Relaxed point defects in ZnSiAl8In10P20 (P1)

Each is one defect in a periodic cell, named by the atoms that it adds and removes. Nearby atoms may have rearranged, and its site needn't be the most stable one. Unless it was free, the lattice is the bulk crystal's, which may come from another functional.

P in place of one In atom (Al16In19P41Si2Zn2, charge +1, atomic moments summing to 0.5 μB), loosely relaxed in r2SCAN+rVV10:
80
Lattice="5.9944 4.4795 8.4184 -7.5837 10.1399 0.0023 -7.587 -5.6648 8.4157" pbc="T T T"
In -3.017 2.497 0.831
P -0.739 1.678 1.526
P -3.801 4.429 2.268
In -5.318 8.656 2.934
P -6.801 6.584 3.16
Al -4.601 -0.221 3.402
P -2.937 7.956 3.538
Al -0.794 1.029 3.774
P -2.356 -0.761 3.925
In -4.573 12.322 4.199
P -6.24 10.436 4.505
In -3.824 3.502 4.641
P -5.287 1.435 4.953
P -1.408 2.861 5.138
Al -10.61 4.655 5.098
Al 0.015 4.743 5.075
Al -6.82 5.942 5.446
P -8.363 4.147 5.649
P 2.22 4.162 5.606
In -3.137 7.127 5.96
P -4.745 5.204 6.247
In -2.293 -1.69 6.298
P -11.346 6.343 6.653
P -0.767 6.357 6.669
Al -6.101 9.658 6.735
P -7.496 7.749 6.823
Al -5.344 0.755 7.239
Al -2.353 10.921 7.173
P -6.882 -1.022 7.322
P -3.879 9.121 7.343
In -12.116 2.042 7.597
In -1.491 2.075 7.563
P -3.155 0.138 7.845
P -0.178 10.249 7.847
In -8.339 3.208 8.029
In 2.265 3.223 7.984
P -9.819 1.168 8.252
P 0.776 1.18 8.259
Zn -7.594 -5.594 8.382
Zn -4.591 4.494 8.492
P -2.936 12.744 8.532
P -5.967 2.498 8.788
Si -11.396 5.684 8.835
Si -0.793 5.701 8.86
P -12.908 4.022 8.998
P -2.3 4.026 8.999
In -7.627 6.994 9.247
P -9.316 5.062 9.532
P 1.281 5.058 9.546
In -6.859 -1.963 9.673
In -3.892 8.176 9.706
Al -3.071 -0.721 10.022
P -5.357 6.143 9.952
Al -0.027 9.425 10.056
P -4.428 -2.697 10.155
P -1.431 7.462 10.167
Al -9.839 0.555 10.524
Al -6.869 10.664 10.534
P -8.456 8.916 10.685
P -6.103 1.769 10.939
In -3.115 11.916 10.904
P -7.592 -0.012 11.236
In -2.329 3.014 11.338
P -4.728 9.986 11.309
P -3.946 0.971 11.488
Al -9.19 4.212 11.77
P 0.053 2.317 11.924
P -6.923 3.6 12.248
Al -5.388 5.466 12.177
In -1.59 6.679 12.621
P -3.249 4.776 12.918
In -8.416 7.97 13.048
P -9.843 5.874 13.301
P -6.035 7.247 13.594
Al -3.867 0.306 13.816
In -0.11 1.492 14.327
P -1.751 -0.383 14.556
In -6.88 2.775 14.71
Al -3.111 3.992 15.143
P -4.502 2.084 15.238

Zn in place of one P atom (Al16In20P39Si2Zn3, charge +1), relaxed in r2SCAN+rVV10:
80
Lattice="5.9944 4.4795 8.4184 -7.5837 10.1399 0.0023 -7.587 -5.6648 8.4157" pbc="T T T"
Zn 0.007 0.045 0.05
In -2.994 2.524 0.817
P -0.765 1.652 1.599
Al -5.999 5.064 1.667
P -3.819 4.433 2.265
In -5.276 8.714 2.956
P -6.775 6.674 3.186
P -2.895 7.984 3.484
P -2.377 -0.762 3.947
Al -0.827 1.038 3.871
In -4.59 12.338 4.236
P -6.253 10.456 4.531
In -3.804 3.479 4.618
P -5.277 1.42 4.887
Al -10.579 4.671 5.074
Al -0.043 4.71 5.138
P -1.462 2.825 5.361
Al -6.79 5.959 5.436
P -8.34 4.159 5.597
P 2.189 4.161 5.631
In -3.063 7.226 5.911
P -4.644 5.273 6.172
In -9.872 8.404 6.301
P -11.341 6.32 6.645
P -0.701 6.495 6.604
Al -6.125 9.676 6.745
P -7.478 7.739 6.836
Al -5.372 0.723 7.143
Al -2.354 10.963 7.177
P -6.876 -1.066 7.322
P -3.887 9.169 7.318
In -12.095 2.053 7.58
In -1.658 1.914 7.779
P -3.253 -0.013 7.894
In -8.38 3.181 7.947
P -0.181 10.309 7.869
In 2.216 3.244 8.001
P -9.818 1.122 8.204
P 0.729 1.188 8.29
Zn -4.998 4.491 8.307
P -2.978 12.758 8.546
P -6.022 2.477 8.553
Si -11.377 5.671 8.837
Si -0.763 5.952 8.807
P -12.876 4.008 9.006
Zn -2.357 4.264 9.029
In -7.559 6.945 9.243
P -9.284 5.038 9.507
P 1.265 5.129 9.507
In -6.895 -2 9.695
In -3.831 8.234 9.669
P -5.205 6.122 9.929
Al -3.06 -0.841 10.081
P -4.459 -2.757 10.174
P -1.386 7.633 10.184
Al -9.845 0.512 10.507
Al -6.845 10.628 10.54
P -8.404 8.851 10.687
In -3.102 11.943 10.917
In -6.138 1.718 10.955
P -7.744 -0.203 11.308
In -2.354 2.758 11.274
P -4.703 9.994 11.292
P -3.857 0.787 11.597
Al -9.153 4.251 11.774
Al 1.39 4.269 11.754
P 0.072 2.306 11.888
Al -5.33 5.469 12.175
P -6.908 3.726 12.309
In -1.569 6.686 12.568
P -3.172 4.71 12.786
In -8.386 7.957 13.075
P -9.856 5.895 13.303
P -5.976 7.261 13.575
Al -3.817 0.244 13.897
In -0.113 1.471 14.312
P -1.706 -0.427 14.639
In -6.828 2.891 14.707
Al -3.068 3.961 15.073
P -4.477 2.089 15.217

Zn in place of one P atom (Al16In20P39Si2Zn3, charge +3), relaxed in r2SCAN+rVV10:
80
Lattice="5.9944 4.4795 8.4184 -7.5837 10.1399 0.0023 -7.587 -5.6648 8.4157" pbc="T T T"
In -3.003 2.529 0.814
P -0.761 1.644 1.53
Al -6.004 5.058 1.658
P -3.833 4.427 2.26
In -5.28 8.7 2.95
P -6.8 6.663 3.163
Al -4.562 -0.205 3.364
P -2.902 7.979 3.496
Al -0.797 1.024 3.778
P -2.349 -0.757 3.951
In -7.536 2.278 4.233
In -4.581 12.342 4.205
P -6.243 10.462 4.509
In -3.84 3.495 4.616
P -5.269 1.422 4.896
Al -10.598 4.679 5.088
Al -0.02 4.71 5.122
P -1.451 2.839 5.197
Al -6.815 5.986 5.409
P -8.364 4.202 5.63
P 2.208 4.178 5.595
In -6.087 -3.002 5.947
In -3.083 7.21 5.907
P -4.693 5.298 6.142
In -9.879 8.407 6.301
In 0.7 8.478 6.36
P -11.33 6.333 6.665
P -0.786 6.358 6.7
Al -6.081 9.678 6.718
P -7.468 7.769 6.82
Al -5.372 0.758 7.152
Al -2.355 10.969 7.17
P -6.872 -1.039 7.334
P -3.865 9.158 7.314
In -1.441 1.693 7.389
In -12.113 2.044 7.602
P -3.227 0.058 7.898
P -0.201 10.291 7.872
In -8.387 3.189 7.962
In 2.276 3.273 7.959
P -9.827 1.14 8.228
Zn -5.077 4.538 8.248
P 0.816 1.2 8.283
Zn -7.555 -5.616 8.42
P -2.95 12.767 8.536
P -6.018 2.505 8.564
Si -11.374 5.682 8.854
Si -0.767 5.825 8.908
P -12.874 4.017 9.011
In -7.62 6.953 9.193
P -9.283 5.034 9.528
P 1.267 5.078 9.53
In -6.894 -1.991 9.705
In -3.863 8.306 9.679
Zn -2.923 5.132 9.923
P -5.192 6.122 9.986
Al -3.018 -0.8 10.079
P -4.44 -2.713 10.16
P -1.412 7.576 10.202
Al -9.852 0.513 10.522
Al -6.849 10.628 10.536
P -8.379 8.849 10.682
In -3.107 11.96 10.899
In -6.148 1.744 10.955
P -7.737 -0.181 11.309
P -4.712 10.024 11.315
P -3.835 0.855 11.57
In -2.276 2.789 11.599
Al -9.164 4.246 11.796
P 0.133 2.308 11.917
Al -5.411 5.466 12.252
P -6.939 3.686 12.37
P -3.203 4.801 12.841
In -8.398 7.957 13.075
P -9.863 5.902 13.302
P -6.002 7.281 13.608
Al -3.808 0.268 13.882
P -1.7 -0.41 14.609
Al -3.085 3.968 15.143
P -4.5 2.089 15.215

Zn in place of one P atom (Al16In20P39Si2Zn3, charge -1), relaxed in r2SCAN+rVV10:
80
Lattice="5.9944 4.4795 8.4184 -7.5837 10.1399 0.0023 -7.587 -5.6648 8.4157" pbc="T T T"
In -2.992 2.487 0.83
P -0.722 1.619 1.499
Al -6.009 5.035 1.66
Al -2.262 6.185 2.158
P -3.822 4.427 2.252
In -5.26 8.701 2.964
P -6.777 6.665 3.167
P -2.891 7.983 3.546
Al -0.797 0.993 3.743
P -2.365 -0.786 3.924
In -4.589 12.351 4.22
P -6.238 10.449 4.516
In -3.792 3.454 4.6
P -5.283 1.407 4.886
P -1.417 2.771 5.116
Al -10.598 4.691 5.072
Al -0.046 4.682 5.11
Al -6.785 5.958 5.426
P -8.354 4.177 5.595
P 2.189 4.158 5.641
In -3.059 7.182 5.962
P -4.661 5.243 6.159
In -9.866 8.419 6.306
P -0.699 6.439 6.636
P -11.342 6.327 6.656
Al -9.097 -0.487 6.799
P -7.466 7.734 6.828
Al -6.127 9.688 6.755
Al -5.347 0.708 7.148
Al -2.36 10.939 7.171
P -6.88 -1.061 7.345
P -3.892 9.146 7.337
In -12.1 2.048 7.582
In -1.716 2.124 7.571
P -3.199 0.038 7.845
In -8.365 3.186 7.948
P -0.184 10.291 7.861
In 2.184 3.206 8.004
P 0.659 1.19 8.24
P -9.837 1.162 8.31
Zn -4.879 4.449 8.322
Zn -15.146 4.482 8.396
P -6.011 2.478 8.538
P -2.985 12.737 8.526
Si -11.363 5.685 8.842
Si -0.789 5.843 8.846
P -12.863 4.012 9.015
Zn -2.239 4.075 9.09
In -7.533 6.947 9.248
P -9.276 5.041 9.518
P 1.281 5.103 9.527
In -6.873 -2.002 9.705
In -3.834 8.205 9.697
P -5.209 6.092 9.945
Al -3.047 -0.74 10.053
P -4.421 -2.711 10.168
P -1.381 7.596 10.189
Al 0.682 0.547 10.51
P -8.409 8.863 10.659
In -6.087 1.722 10.943
In -3.116 11.915 10.898
P -7.718 -0.181 11.304
P -4.751 9.998 11.278
In -2.464 3.034 11.352
P -3.808 0.856 11.624
Al -9.141 4.243 11.783
Al 1.382 4.231 11.766
P 0.01 2.324 11.912
Al -5.334 5.49 12.22
P -6.898 3.721 12.315
In -1.592 6.668 12.589
P -3.247 4.802 13.044
In -8.409 7.975 13.039
P -9.857 5.893 13.299
P -6.014 7.291 13.585
Al -3.828 0.255 13.882
In -0.115 1.489 14.3
P -1.708 -0.424 14.604
In -6.845 2.843 14.705
P -4.484 2.084 15.245

Zn in place of one P atom (Al16In20P39Si2Zn3, charge -3), loosely relaxed in r2SCAN+rVV10:
80
Lattice="5.9944 4.4795 8.4184 -7.5837 10.1399 0.0023 -7.587 -5.6648 8.4157" pbc="T T T"
In -2.969 2.486 0.85
P -0.691 1.634 1.52
Al -6.026 4.993 1.667
Al -2.272 6.18 2.141
P -3.823 4.417 2.269
In -5.269 8.683 2.965
P -6.81 6.662 3.135
P -2.895 7.972 3.547
Al -0.785 1.017 3.773
P -2.337 -0.78 3.929
In -4.588 12.352 4.221
P -6.223 10.438 4.531
In -3.794 3.473 4.656
P -5.28 1.407 4.885
Al -10.611 4.684 5.081
Al -0.052 4.67 5.102
P -1.416 2.761 5.18
Al -6.838 5.968 5.393
P -8.379 4.164 5.587
P 2.191 4.16 5.638
In -3.056 7.091 5.966
P -4.763 5.261 6.132
In -2.303 -1.672 6.332
Al -9.11 -0.469 6.749
P -11.339 6.332 6.673
P -0.691 6.383 6.662
P -7.501 7.732 6.833
Al -6.079 9.626 6.759
Al -5.352 0.77 7.171
Al -2.358 10.905 7.175
P -6.882 -1.025 7.338
P -3.851 9.081 7.328
In -12.125 2.032 7.582
In -1.574 2.193 7.753
P -3.194 0.108 7.861
P -0.186 10.256 7.862
In -8.372 3.194 7.951
In 2.194 3.199 8.008
P 0.775 1.115 8.254
P -9.86 1.16 8.29
Zn -4.67 4.479 8.342
Zn -7.573 -5.651 8.399
P -6.02 2.575 8.508
P -2.972 12.728 8.509
Si -11.376 5.682 8.851
Si -0.798 5.698 8.873
P -12.879 4.008 9.017
Zn -2.461 4.187 8.974
In -7.602 7.007 9.291
P -9.298 5.051 9.524
P 1.333 5.095 9.537
In -6.873 -1.97 9.7
In -3.836 8.108 9.692
P -5.349 6.106 9.913
Al -3.086 -0.694 10.059
P -4.424 -2.699 10.17
P -1.368 7.529 10.173
Al -6.851 10.671 10.533
P -8.463 8.935 10.685
In -6.083 1.777 10.892
In -3.14 11.911 10.88
In -2.325 3.028 11.177
P -7.713 -0.152 11.297
P -4.717 9.952 11.276
P -3.82 0.907 11.615
Al -9.151 4.24 11.782
Al 1.418 4.234 11.774
P 0.095 2.3 11.947
Al -5.343 5.499 12.177
P -6.914 3.729 12.325
In -1.602 6.649 12.581
P -3.244 4.762 12.969
In -8.417 7.991 13.041
P -9.858 5.894 13.306
P -6.028 7.281 13.586
Al -3.838 0.276 13.863
In -0.101 1.505 14.321
P -1.718 -0.402 14.609
In -6.862 2.794 14.696
P -4.481 2.087 15.256

Zn in place of one P atom (Al16In20P39Si2Zn3, charge +2, atomic moments summing to 0.5 μB), loosely relaxed in r2SCAN+rVV10:
80
Lattice="5.9944 4.4795 8.4184 -7.5837 10.1399 0.0023 -7.587 -5.6648 8.4157" pbc="T T T"
In -3.003 2.527 0.826
P -0.771 1.655 1.598
Al -5.994 5.068 1.667
P -3.822 4.434 2.27
In -5.28 8.719 2.954
P -6.796 6.682 3.168
P -2.9 7.992 3.498
Al -0.824 1.041 3.863
P -2.373 -0.752 3.965
In -7.567 2.226 4.206
In -4.58 12.347 4.231
P -6.251 10.469 4.527
In -3.825 3.488 4.618
P -5.278 1.426 4.904
Al -10.588 4.69 5.091
Al -0.035 4.72 5.134
P -1.466 2.854 5.318
Al -6.822 5.987 5.412
P -8.354 4.182 5.618
P 2.197 4.18 5.618
In -3.089 7.252 5.921
P -4.682 5.309 6.126
In -2.288 -1.697 6.327
P -11.332 6.351 6.663
P -0.755 6.445 6.65
Al -6.128 9.701 6.742
P -7.472 7.762 6.838
Al -5.378 0.736 7.157
Al -2.361 10.979 7.183
P -6.873 -1.06 7.347
P -3.896 9.189 7.335
In -12.11 2.049 7.583
In -1.585 1.934 7.678
P -3.239 0.062 7.925
P -0.2 10.302 7.875
In -8.414 3.181 7.957
In 2.247 3.266 7.985
P -9.837 1.124 8.226
Zn -5.135 4.495 8.197
P 0.756 1.22 8.306
Zn -7.563 -5.601 8.465
P -2.963 12.78 8.549
P -6.056 2.474 8.567
Si -11.366 5.688 8.849
Si -0.751 5.925 8.853
P -12.865 4.02 9.008
In -7.533 6.925 9.225
Zn -2.816 4.699 9.401
P -9.273 5.04 9.524
P 1.25 5.101 9.531
In -6.894 -1.995 9.716
In -3.823 8.276 9.686
P -5.089 6.069 9.943
Al -3.031 -0.823 10.093
P -4.447 -2.733 10.177
P -1.389 7.613 10.214
Al -9.848 0.52 10.525
Al -6.843 10.635 10.552
P -8.37 8.835 10.681
In -3.116 11.965 10.913
In -6.123 1.724 10.973
P -7.74 -0.185 11.315
In -2.319 2.819 11.342
P -4.704 10.009 11.309
P -3.824 0.824 11.595
Al -9.152 4.254 11.791
Al 1.396 4.266 11.787
P 0.085 2.307 11.911
Al -5.328 5.457 12.22
P -6.911 3.714 12.339
P -3.174 4.734 12.857
In -8.383 7.96 13.079
P -9.853 5.903 13.311
P -5.977 7.273 13.582
Al -3.801 0.26 13.895
In -0.111 1.479 14.339
P -1.697 -0.423 14.638
In -6.848 2.867 14.742
Al -3.075 3.955 15.126
P -4.493 2.079 15.23

Zn in place of one P atom (Al16In20P39Si2Zn3, charge -2, atomic moments summing to 0.5 μB), relaxed in r2SCAN+rVV10:
80
Lattice="5.9944 4.4795 8.4184 -7.5837 10.1399 0.0023 -7.587 -5.6648 8.4157" pbc="T T T"
In -2.987 2.485 0.838
P -0.711 1.627 1.508
Al -6.02 5.014 1.663
Al -2.267 6.185 2.15
P -3.823 4.424 2.257
In -5.265 8.692 2.964
P -6.791 6.662 3.153
P -2.893 7.978 3.548
Al -0.791 1.005 3.756
P -2.352 -0.784 3.927
In -4.59 12.353 4.221
P -6.232 10.443 4.522
In -3.796 3.468 4.624
P -5.28 1.407 4.886
P -1.418 2.769 5.141
Al -10.605 4.686 5.076
Al -0.05 4.68 5.104
Al -6.807 5.962 5.413
P -8.366 4.173 5.591
P 2.189 4.162 5.64
In -3.059 7.137 5.965
P -4.71 5.251 6.149
In -2.292 -1.7 6.318
P -11.341 6.327 6.664
P -0.696 6.411 6.651
Al -9.103 -0.477 6.776
P -7.483 7.734 6.829
Al -6.104 9.66 6.758
Al -5.351 0.739 7.162
Al -2.361 10.923 7.173
P -6.882 -1.044 7.342
P -3.873 9.115 7.336
In -12.109 2.041 7.584
In -1.655 2.162 7.649
P -3.197 0.071 7.851
In -8.363 3.194 7.95
P -0.186 10.276 7.861
In 2.185 3.203 8.005
P 0.708 1.156 8.245
P -9.843 1.165 8.301
Zn -4.711 4.44 8.343
Zn -15.152 4.486 8.399
P -6.011 2.531 8.522
P -2.982 12.733 8.519
Si -11.369 5.685 8.846
Si -0.801 5.768 8.861
P -12.871 4.012 9.015
Zn -2.377 4.135 9.031
In -7.562 6.972 9.266
P -9.287 5.045 9.523
P 1.301 5.098 9.533
In -6.875 -1.985 9.704
In -3.838 8.156 9.698
P -5.279 6.095 9.926
Al -3.064 -0.719 10.055
P -4.424 -2.705 10.169
P -1.376 7.562 10.182
Al 0.704 0.539 10.518
P -8.434 8.893 10.67
In -6.08 1.751 10.914
In -3.126 11.912 10.89
P -7.715 -0.163 11.3
In -2.391 3.035 11.272
P -4.735 9.977 11.276
P -3.809 0.88 11.619
Al -9.145 4.241 11.784
Al 1.398 4.231 11.77
P 0.051 2.31 11.933
Al -5.337 5.496 12.196
P -6.904 3.725 12.32
In -1.595 6.66 12.587
P -3.244 4.783 13.009
In -8.412 7.981 13.038
P -9.859 5.893 13.302
P -6.021 7.284 13.587
Al -3.832 0.266 13.872
In -0.108 1.495 14.314
P -1.712 -0.416 14.605
In -6.856 2.819 14.701
P -4.484 2.086 15.25

Zn in place of one Si atom (Al16In20P40SiZn3, charge -2), relaxed in r2SCAN+rVV10:
80
Lattice="5.9944 4.4795 8.4184 -7.5837 10.1399 0.0023 -7.587 -5.6648 8.4157" pbc="T T T"
In -2.987 2.502 0.843
P -0.723 1.657 1.518
P -3.848 4.424 2.258
In -5.328 8.665 2.888
P -6.815 6.586 3.178
P -2.923 7.999 3.502
Al -0.779 1.025 3.764
P -2.334 -0.756 3.915
In -7.585 2.221 4.222
P -6.226 10.449 4.501
In -3.826 3.503 4.635
P -5.272 1.416 4.886
Al -10.632 4.728 5.062
Al -0.031 4.702 5.081
P -1.433 2.811 5.178
Al -6.836 5.948 5.449
P -8.392 4.172 5.623
P 2.2 4.196 5.621
In -3.116 7.166 5.89
P -4.72 5.26 6.193
In -2.322 -1.729 6.288
In 0.716 8.449 6.342
P -11.339 6.364 6.577
Al -9.083 -0.475 6.748
P -0.77 6.356 6.664
Al -6.115 9.651 6.715
P -7.498 7.747 6.838
Al -5.341 0.761 7.174
Al -2.364 10.923 7.16
P -6.868 -1.032 7.325
P -3.886 9.117 7.315
In -1.546 2.024 7.589
In -12.142 2.06 7.631
P -3.179 0.096 7.871
P -0.203 10.241 7.872
In -8.322 3.247 8.024
In 2.228 3.218 7.965
P 0.75 1.17 8.243
P -9.82 1.181 8.252
Zn -15.152 4.467 8.419
Zn -4.583 4.507 8.417
P -5.934 2.571 8.525
P -2.99 12.725 8.52
Si -0.801 5.696 8.847
Zn -11.39 5.694 8.852
P -12.949 3.965 9.01
P -2.302 4.023 9
In -7.612 6.924 9.269
P 1.283 5.068 9.521
P -9.238 5.027 9.56
In -6.84 -1.958 9.716
In -3.89 8.157 9.67
P -5.313 6.12 9.957
Al -3.085 -0.712 10.1
Al -0.067 9.425 10.069
P -4.45 -2.61 10.204
P -1.439 7.448 10.167
Al -9.878 0.542 10.524
Al -6.877 10.651 10.516
P -8.435 8.891 10.671
In -6.111 1.779 10.909
In -3.122 11.91 10.895
P -4.729 9.972 11.245
P -7.749 -0.137 11.288
In -2.294 3.03 11.36
P -3.791 0.985 11.59
Al 1.424 4.246 11.776
Al -9.125 4.254 11.763
P 0.08 2.324 11.9
Al -5.379 5.504 12.214
P -6.912 3.696 12.388
In -4.589 -3.42 12.581
P -3.231 4.791 12.936
In -8.411 7.977 13.056
P -9.868 5.895 13.302
P -6.017 7.287 13.611
Al -3.809 0.303 13.857
In -0.061 1.483 14.319
P -1.716 -0.397 14.611
P -4.484 2.093 15.258

Zn in place of one In atom (Al16In19P40Si2Zn3, charge -1), relaxed in r2SCAN+rVV10:
80
Lattice="5.9944 4.4795 8.4184 -7.5837 10.1399 0.0023 -7.587 -5.6648 8.4157" pbc="T T T"
P -0.771 1.649 1.522
P -3.843 4.413 2.254
In -5.287 8.663 2.944
P -6.792 6.599 3.141
P -2.906 7.977 3.515
Al -0.805 1.034 3.78
P -2.348 -0.769 3.938
In -4.585 12.346 4.211
P -6.244 10.443 4.504
In -3.826 3.507 4.631
P -5.282 1.422 4.896
Al -10.612 4.68 5.088
Al -0.035 4.736 5.115
P -1.43 2.827 5.191
Al -6.798 5.96 5.422
P -8.367 4.18 5.603
P 2.21 4.186 5.6
In -3.039 7.162 5.936
P -4.694 5.279 6.19
In -2.295 -1.681 6.324
Zn 0.701 8.458 6.338
P -11.339 6.348 6.669
P -0.672 6.458 6.661
Al -6.095 9.659 6.733
P -7.489 7.748 6.823
Al -5.374 0.785 7.184
Al -2.311 10.898 7.183
P -6.899 -1.02 7.335
P -3.876 9.119 7.341
In -12.143 1.975 7.599
In -1.526 2.048 7.6
P -0.154 10.15 7.792
P -3.195 0.123 7.873
In -8.33 3.212 7.969
In 2.27 3.226 7.963
P -9.817 1.172 8.255
P 0.772 1.178 8.258
Zn -7.572 -5.623 8.413
Zn -4.583 4.516 8.41
P -2.934 12.724 8.528
P -5.955 2.593 8.556
Si -0.788 5.715 8.81
Si -11.381 5.678 8.856
P -12.884 4.001 9.003
P -2.299 4.038 8.997
In -7.604 6.964 9.247
In 2.967 7.001 9.181
P -9.298 5.042 9.537
P 1.285 5.06 9.52
In -6.905 -1.979 9.698
In -3.901 8.144 9.698
P -5.351 6.102 9.971
Al -0.05 9.429 10.017
Al -3.061 -0.718 10.069
P -4.445 -2.697 10.16
P -1.438 7.452 10.157
Al -9.863 0.515 10.528
Al -6.866 10.658 10.532
P -8.433 8.891 10.675
In -3.11 11.916 10.903
In -6.135 1.816 10.956
P -7.723 -0.155 11.291
P -4.726 9.983 11.291
In -2.308 3.011 11.35
P -3.809 0.946 11.572
Al -9.122 4.228 11.814
Al 1.414 4.254 11.782
P 0.082 2.317 11.929
Al -5.427 5.449 12.229
P -6.944 3.656 12.503
In -1.598 6.678 12.61
P -3.248 4.781 12.925
In -8.419 7.98 13.065
P -9.867 5.895 13.31
P -6.027 7.28 13.614
Al -3.845 0.343 13.87
In -0.115 1.501 14.344
P -1.737 -0.388 14.609
Al -3.15 3.964 15.149
P -4.632 2.133 15.195

Al in place of one P atom (Al17In20P39Si2Zn2, charge -2), relaxed in r2SCAN+rVV10:
80
Lattice="5.9944 4.4795 8.4184 -7.5837 10.1399 0.0023 -7.587 -5.6648 8.4157" pbc="T T T"
In -2.974 2.495 0.848
P -0.702 1.634 1.516
Al -6.029 4.983 1.663
Al -2.27 6.181 2.136
P -3.825 4.418 2.272
In -5.274 8.678 2.957
P -6.81 6.652 3.132
P -2.897 7.975 3.536
Al -0.782 1.01 3.764
P -2.338 -0.779 3.927
In -4.585 12.348 4.214
P -6.223 10.437 4.522
In -3.8 3.478 4.657
P -5.28 1.413 4.887
Al -10.613 4.681 5.082
Al -0.041 4.674 5.094
P -1.412 2.767 5.161
Al -6.842 5.968 5.39
P -8.381 4.165 5.593
P 2.198 4.16 5.63
In -6.096 -2.978 5.927
In -3.067 7.112 5.948
P -4.762 5.273 6.131
In -2.304 -1.683 6.32
P -11.338 6.331 6.673
P -0.701 6.383 6.653
Al -6.077 9.625 6.745
Al -9.106 -0.473 6.755
P -7.502 7.737 6.824
Al -5.348 0.781 7.172
Al -2.357 10.911 7.172
P -6.877 -1.018 7.345
P -3.853 9.089 7.328
In -12.125 2.034 7.59
In -1.512 2.092 7.663
P -3.188 0.098 7.856
P -0.189 10.257 7.865
In -8.372 3.195 7.956
In 2.215 3.204 7.995
P 0.797 1.116 8.256
P -9.856 1.16 8.286
Zn -4.716 4.537 8.349
Zn -7.57 -5.646 8.398
P -6.013 2.588 8.508
P -2.964 12.731 8.512
Si -11.38 5.688 8.854
Si -0.763 5.728 8.864
P -12.88 4.013 9.016
Al -2.466 4.081 8.972
In -7.627 7.01 9.271
P -9.304 5.052 9.522
P 1.336 5.086 9.538
In -6.877 -1.972 9.704
In -3.857 8.128 9.693
P -5.379 6.137 9.933
Al -3.08 -0.693 10.062
P -4.428 -2.692 10.168
P -1.387 7.518 10.173
Al -6.856 10.665 10.537
P -8.46 8.928 10.686
In -6.089 1.783 10.889
In -3.136 11.914 10.881
P -7.712 -0.149 11.295
In -2.302 3.001 11.296
P -4.719 9.963 11.281
P -3.822 0.913 11.617
Al -9.154 4.243 11.781
Al 1.419 4.237 11.783
P 0.105 2.296 11.963
Al -5.358 5.497 12.187
P -6.92 3.722 12.332
In -1.6 6.659 12.595
P -3.247 4.77 12.973
In -8.415 7.985 13.044
P -9.859 5.894 13.304
P -6.027 7.28 13.595
Al -3.833 0.275 13.867
P -1.715 -0.404 14.609
In -6.862 2.802 14.706
P -4.484 2.086 15.255

Al in place of one P atom (Al17In20P39Si2Zn2, charge -1, atomic moments summing to 0.4 μB), relaxed in r2SCAN+rVV10:
80
Lattice="5.9944 4.4795 8.4184 -7.5837 10.1399 0.0023 -7.587 -5.6648 8.4157" pbc="T T T"
In -2.992 2.489 0.837
P -0.721 1.627 1.506
Al -6.02 5.005 1.66
Al -2.266 6.183 2.145
P -3.825 4.422 2.261
In -5.269 8.686 2.956
P -6.792 6.652 3.151
P -2.894 7.98 3.536
Al -0.787 0.999 3.751
P -2.351 -0.783 3.926
In -4.586 12.348 4.215
P -6.229 10.441 4.515
In -3.797 3.466 4.625
P -5.28 1.409 4.887
P -1.411 2.772 5.135
Al -10.606 4.684 5.078
Al -0.038 4.68 5.097
Al -6.811 5.963 5.41
P -8.367 4.175 5.596
P 2.196 4.16 5.631
In -3.064 7.159 5.948
P -4.703 5.262 6.144
In -2.292 -1.708 6.31
P -0.704 6.41 6.639
P -11.338 6.329 6.663
Al -6.098 9.656 6.743
Al -9.099 -0.481 6.779
P -7.482 7.737 6.824
Al -5.344 0.745 7.16
Al -2.356 10.929 7.172
P -6.877 -1.037 7.347
P -3.871 9.122 7.333
In -12.11 2.043 7.591
In -1.582 2.066 7.586
P -3.19 0.067 7.85
P -0.185 10.275 7.865
In -8.369 3.197 7.954
In 2.21 3.208 7.993
P 0.741 1.153 8.249
P -9.841 1.163 8.297
Zn -4.822 4.508 8.336
Zn -7.565 -5.647 8.397
P -6.008 2.533 8.526
P -2.97 12.738 8.521
Si -11.372 5.689 8.847
Si -0.774 5.799 8.849
P -12.873 4.016 9.015
Al -2.408 4.054 9.013
In -7.588 6.981 9.254
P -9.291 5.049 9.523
P 1.297 5.084 9.532
In -6.878 -1.989 9.706
In -3.852 8.18 9.695
P -5.302 6.129 9.95
Al -3.06 -0.72 10.058
P -4.425 -2.701 10.167
P -1.393 7.553 10.184
Al 0.703 0.533 10.524
P -8.433 8.894 10.674
In -6.089 1.755 10.92
In -3.123 11.915 10.889
P -7.714 -0.164 11.297
P -4.736 9.986 11.284
In -2.374 3.006 11.364
P -3.814 0.885 11.619
Al -9.149 4.245 11.783
Al 1.402 4.233 11.778
P 0.059 2.309 11.941
Al -5.35 5.491 12.211
P -6.911 3.72 12.328
In -1.592 6.669 12.601
P -3.243 4.786 13.007
In -8.411 7.979 13.044
P -9.858 5.894 13.303
P -6.02 7.283 13.594
Al -3.829 0.265 13.876
In -0.107 1.493 14.332
P -1.711 -0.414 14.606
In -6.851 2.825 14.711
P -4.483 2.084 15.25
